Relaxed structures: LuBiO4

Films of LuBiO4 with (001) faces were cut to different thicknesses. Each has the bulk's composition, and bare surfaces. Indices refer to the conventional cell of the ordered crystal (P2/c). On the tetragonal axes of the simpler crystal in which Lu and Bi aren't told apart, (001) is of the type {100}. The in-plane lattice was held at the bulk's, and all atoms relaxed.

The (001) surface of LuBiO4 (P2/c), 5.4 Å film, relaxed in PBEsol:
12
Lattice="5.1751 0 0 0 5.3897 0 0 0 17.9998" pbc="T T F"
O 1.258 0.068 6.641
O 3.604 2.627 6.641
Bi 2.431 4.042 7.449
Lu 5.019 1.347 7.792
O 1.047 2.995 8.521
O 3.815 5.09 8.521
O 1.047 0.3 9.479
O 3.815 2.395 9.478
Lu 5.019 4.042 10.207
Bi 2.431 1.347 10.551
O 1.258 2.763 11.358
O 3.604 5.322 11.358

The (001) surface of LuBiO4 (P2/c), 8.1 Å film, relaxed in PBEsol:
18
Lattice="5.1751 0 0 0 5.3897 0 0 0 20.6917" pbc="T T F"
O 3.629 2.679 6.6
O 1.227 5.369 6.611
Bi 2.432 4.024 7.506
Lu 5.015 1.333 7.726
O 1.099 2.896 8.606
O 3.764 5.164 8.578
O 1.061 0.21 9.348
O 3.774 2.486 9.33
Bi 2.392 1.389 10.346
Lu 4.979 4.063 10.346
O 3.723 0.21 11.344
O 1.009 2.486 11.362
O 3.685 2.896 12.085
O 1.02 5.164 12.114
Lu 4.944 1.333 12.965
Bi 2.352 4.024 13.186
O 1.155 2.679 14.092
O 3.557 5.369 14.08

The (001) surface of LuBiO4 (P2/c), 10.8 Å film, relaxed in PBEsol:
24
Lattice="5.1751 0 0 0 5.3897 0 0 0 23.3836" pbc="T T F"
O 1.176 0.068 6.476
O 3.529 2.621 6.476
Bi 2.352 4.039 7.261
Lu 4.94 1.345 7.658
O 0.954 3.022 8.345
O 3.75 5.057 8.344
O 0.996 0.381 9.337
O 3.707 2.31 9.335
Lu 4.939 4.04 9.976
Bi 2.351 1.347 10.569
O 1.151 2.943 11.242
O 3.553 5.14 11.239
O 1.152 0.25 12.144
O 3.555 2.446 12.142
Bi 2.354 4.043 12.815
Lu 4.942 1.35 13.408
O 0.998 3.08 14.048
O 3.71 5.009 14.046
O 0.956 0.333 15.04
O 3.751 2.367 15.039
Lu 4.941 4.045 15.726
Bi 2.353 1.351 16.122
O 1.177 2.769 16.908
O 3.53 5.321 16.907
